Relaxed structures: Pa-3 ZnSe2(100) on Fd-3m Ge(100)

2 cells of ZnSe2(100) on 5 of Ge(100), with [01-1] along [01-3]; the film is strained by +0.7% and +0.7% in the plane and −0.5% along its normal. The learned potential PET-MAD placed the film on the substrate, for up to three pairs of terminations. DFT then relaxed up to 6 Å on each side of the interface, with the rest of the substrate held and the rest of the film rigid, and the same atoms of each slab alone.

The interface (80 Ge, 10 H, 64 Se and 32 Zn atoms), relaxed in r2SCAN+rVV10:
186
Lattice="4.0008 8.0016 0 -8.0016 4.0008 0 0 0 60.48" pbc="T T F"
H -2.807 2.016 6.534
H -1.188 2.007 6.539
H -6.807 6.016 6.534
H -5.189 6.008 6.539
H -2.807 6.016 6.534
H -1.188 6.008 6.539
H 1.194 6.016 6.534
H 2.812 6.008 6.539
H -2.807 10.017 6.534
H -1.188 10.009 6.539
Ge -3.996 2.009 7.478
Ge 0.005 2.009 7.478
Ge -3.996 6.01 7.478
Ge 0.005 6.01 7.478
Ge -3.996 10.011 7.478
Ge 0.003 0.008 8.856
Ge -3.997 4.009 8.856
Ge 0.003 4.009 8.856
Ge -3.997 8.01 8.856
Ge 0.003 8.01 8.856
Ge -5.998 4.005 10.265
Ge -1.997 4.005 10.265
Ge 2.004 4.005 10.265
Ge -1.997 8.006 10.265
Ge 2.004 8.006 10.265
Ge -1.999 2.005 11.686
Ge -6 6.005 11.686
Ge -1.999 6.005 11.686
Ge 2.001 6.005 11.686
Ge -2 10.006 11.686
Ge -4.001 2 13.102
Ge 0 2 13.102
Ge -4.001 6.001 13.102
Ge 0 6.001 13.102
Ge -4.001 10.002 13.102
Ge 0 0 14.517
Ge -4.001 4.001 14.517
Ge 0 4.001 14.517
Ge -4.001 8.002 14.517
Ge 0 8.002 14.517
Ge -6.001 4.001 15.931
Ge -2 4.001 15.931
Ge 2 4.001 15.931
Ge -2 8.002 15.931
Ge 2 8.002 15.931
Ge -2 2 17.346
Ge -6.001 6.001 17.346
Ge -2 6.001 17.346
Ge 2 6.001 17.346
Ge -2 10.002 17.346
Ge -4.001 2 18.76
Ge 0 2 18.76
Ge -4.001 6.001 18.76
Ge 0 6.001 18.76
Ge -4.001 10.002 18.76
Ge 0 0 20.175
Ge -4.001 4.001 20.175
Ge 0 4.001 20.175
Ge -4.001 8.002 20.175
Ge 0 8.002 20.175
Ge -6.001 4.001 21.589
Ge -2 4.001 21.589
Ge 2 4.001 21.589
Ge -2 8.002 21.589
Ge 2 8.002 21.589
Ge -2 2 23.004
Ge -6.001 6.001 23.004
Ge -2 6.001 23.004
Ge 2 6.001 23.004
Ge -2 10.002 23.004
Ge 0.01 2.047 24.389
Ge -4.008 5.95 24.428
Ge -0.014 6.058 24.446
Ge -3.985 9.949 24.379
Ge -0.006 9.956 24.451
Ge -7.968 3.994 25.673
Ge -0.025 4.047 25.825
Ge -3.919 7.955 25.816
Ge -4.041 3.943 25.87
Ge -0.065 8.012 25.985
Ge 2.125 7.966 27.142
Ge -6.114 3.862 27.244
Ge 2.045 4.12 27.156
Ge -2.023 4.112 27.252
Ge -2.089 8.019 27.491
Ge -5.946 6.023 28.366
Ge -1.887 1.99 28.474
Ge 2.785 6.045 28.503
Ge -1.912 5.94 28.899
Ge -2.677 10.052 28.869
Se 0.194 2.574 29.889
Se -4.199 5.465 29.907
Se 0.435 9.273 29.918
Se 1.669 6.354 30.658
Zn -0.75 5.464 31.156
Zn -2.302 9.976 31.319
Se 0.279 1.047 31.697
Zn -3.947 6.947 31.803
Zn -2.135 1.566 31.877
Se -4.67 9.305 32.017
Se -2.409 3.945 32.095
Se -1.629 7.61 32.053
Se -5.428 2.724 33.625
Se 0.63 4.725 33.822
Se 1.274 8.283 33.873
Se -4.739 6.13 33.963
Zn 0.687 2.216 34.508
Zn -3.009 4.187 34.477
Zn -1.317 8.174 34.481
Zn 2.708 6.029 34.554
Se -3.205 11.581 34.951
Se -1.809 1.987 35.238
Se -1.052 5.598 35.239
Se -3.845 7.955 35.208
Se 1.181 2.978 36.944
Se -4.113 4.554 36.948
Se 1.888 6.555 36.948
Se -0.82 8.979 36.944
Zn -0.256 5.115 37.629
Zn -4.255 7.114 37.628
Zn 1.746 9.115 37.628
Zn -2.257 11.117 37.629
Se 0.306 1.255 38.313
Se -2.394 3.674 38.316
Se -1.695 7.256 38.313
Se -4.394 9.675 38.316
Se 0.603 4.678 40.07
Se -4.698 6.254 40.069
Se 1.303 8.254 40.069
Se -1.397 10.679 40.07
Zn 0.739 2.115 40.753
Zn -3.258 4.121 40.755
Zn 2.744 6.122 40.755
Zn -1.261 8.117 40.753
Se -1.821 1.976 41.435
Se -1.117 5.557 41.439
Se -3.822 7.978 41.435
Se -3.117 11.558 41.439
Se 1.181 2.978 43.194
Se -4.113 4.554 43.197
Se 1.888 6.555 43.197
Se -0.82 8.979 43.194
Zn -0.256 5.115 43.879
Zn -4.255 7.114 43.877
Zn 1.746 9.115 43.877
Zn -2.257 11.117 43.879
Se 0.306 1.255 44.562
Se -2.394 3.674 44.565
Se -1.695 7.256 44.562
Se -4.394 9.675 44.565
Se 0.603 4.678 46.319
Se -4.698 6.254 46.318
Se 1.303 8.254 46.318
Se -1.397 10.679 46.319
Zn 0.739 2.115 47.002
Zn -3.258 4.121 47.005
Zn 2.744 6.122 47.005
Zn -1.261 8.117 47.002
Se -1.821 1.976 47.685
Se -1.117 5.557 47.688
Se -3.822 7.978 47.685
Se -3.117 11.558 47.688
Se 1.181 2.994 49.422
Se -4.131 4.554 49.422
Se 1.87 6.555 49.422
Se -0.819 8.995 49.422
Zn -6.182 3.11 50.198
Zn -0.181 5.111 50.198
Zn -4.313 7.064 50.197
Zn 1.689 9.065 50.197
Se 0.293 1.227 50.714
Se -2.362 3.672 50.713
Se -1.707 7.229 50.714
Se -4.362 9.673 50.713
Se -5.401 2.756 52.697
Se 0.6 4.756 52.697
Se -4.728 6.313 52.697
Se 1.273 8.313 52.697
Zn 0.502 2.1 53.018
Zn -3.053 4.246 53.015
Zn 2.949 6.246 53.015
Zn -1.499 8.102 53.018
Se -1.857 2.125 53.976
Se -7.189 3.685 53.974
Se -1.187 5.686 53.974
Se -3.857 8.126 53.976

The strained slab of Pa-3 ZnSe2(100) alone (64 Se and 32 Zn atoms), relaxed in r2SCAN+rVV10:
96
Lattice="4.0008 8.0016 0 -8.0016 4.0008 0 0 0 38.4" pbc="T T F"
Se 1.132 3.086 7.504
Se -4.141 4.662 7.504
Se 1.86 6.662 7.504
Se -0.868 9.088 7.504
Zn -5.995 3.24 8.49
Zn 0.006 5.24 8.49
Zn -4.535 7.062 8.49
Zn 1.467 9.063 8.49
Se 0.296 1.264 8.802
Se -2.379 3.705 8.802
Se -1.704 7.265 8.802
Se -4.38 9.706 8.802
Se 0.664 4.651 10.793
Se -4.704 6.195 10.791
Se 1.298 8.196 10.791
Se -1.336 10.652 10.793
Zn 0.703 2.025 11.305
Zn -3.158 4.072 11.306
Zn 2.843 6.072 11.306
Zn -1.298 8.027 11.305
Se -1.796 1.962 12.076
Se -1.123 5.519 12.079
Se -3.796 7.963 12.076
Se -3.123 11.52 12.079
Se 1.195 2.945 13.827
Se -4.099 4.521 13.83
Se 1.902 6.522 13.83
Se -0.805 8.946 13.827
Zn -0.242 5.082 14.512
Zn -4.241 7.082 14.51
Zn 1.76 9.082 14.51
Zn -2.243 11.084 14.512
Se 0.32 1.222 15.195
Se -2.38 3.641 15.198
Se -1.681 7.223 15.195
Se -4.38 9.642 15.198
Se 0.618 4.645 16.953
Se -4.684 6.221 16.951
Se 1.317 8.221 16.951
Se -1.383 10.646 16.953
Zn 0.753 2.082 17.636
Zn -3.243 4.088 17.638
Zn 2.758 6.089 17.638
Zn -1.247 8.084 17.636
Se -1.807 1.944 18.318
Se -1.103 5.524 18.321
Se -3.808 7.945 18.318
Se -3.103 11.525 18.321
Se 1.195 2.945 20.076
Se -4.099 4.521 20.08
Se 1.902 6.522 20.08
Se -0.805 8.946 20.076
Zn -0.242 5.082 20.761
Zn -4.241 7.082 20.76
Zn 1.76 9.082 20.76
Zn -2.243 11.084 20.761
Se 0.32 1.222 21.444
Se -2.38 3.641 21.448
Se -1.681 7.223 21.444
Se -4.38 9.642 21.448
Se 0.618 4.645 23.202
Se -4.684 6.221 23.201
Se 1.317 8.221 23.201
Se -1.383 10.646 23.202
Zn 0.753 2.082 23.885
Zn -3.243 4.088 23.887
Zn 2.758 6.089 23.887
Zn -1.247 8.084 23.885
Se -1.807 1.944 24.567
Se -1.103 5.524 24.57
Se -3.808 7.945 24.567
Se -3.103 11.525 24.57
Se 1.195 2.961 26.304
Se -4.117 4.521 26.305
Se 1.885 6.522 26.305
Se -0.805 8.962 26.304
Zn -0.166 5.078 27.08
Zn -4.298 7.031 27.079
Zn 1.703 9.032 27.079
Zn -2.167 11.079 27.08
Se 0.308 1.194 27.596
Se -2.348 3.639 27.596
Se -1.693 7.196 27.596
Se -4.348 9.64 27.596
Se -5.386 2.723 29.58
Se 0.615 4.723 29.58
Se -4.714 6.28 29.579
Se 1.287 8.28 29.579
Zn 0.516 2.067 29.9
Zn -3.038 4.213 29.897
Zn 2.963 6.213 29.897
Zn -1.484 8.069 29.9
Se -1.843 2.092 30.858
Se -7.174 3.652 30.856
Se -1.173 5.653 30.856
Se -3.843 8.093 30.858
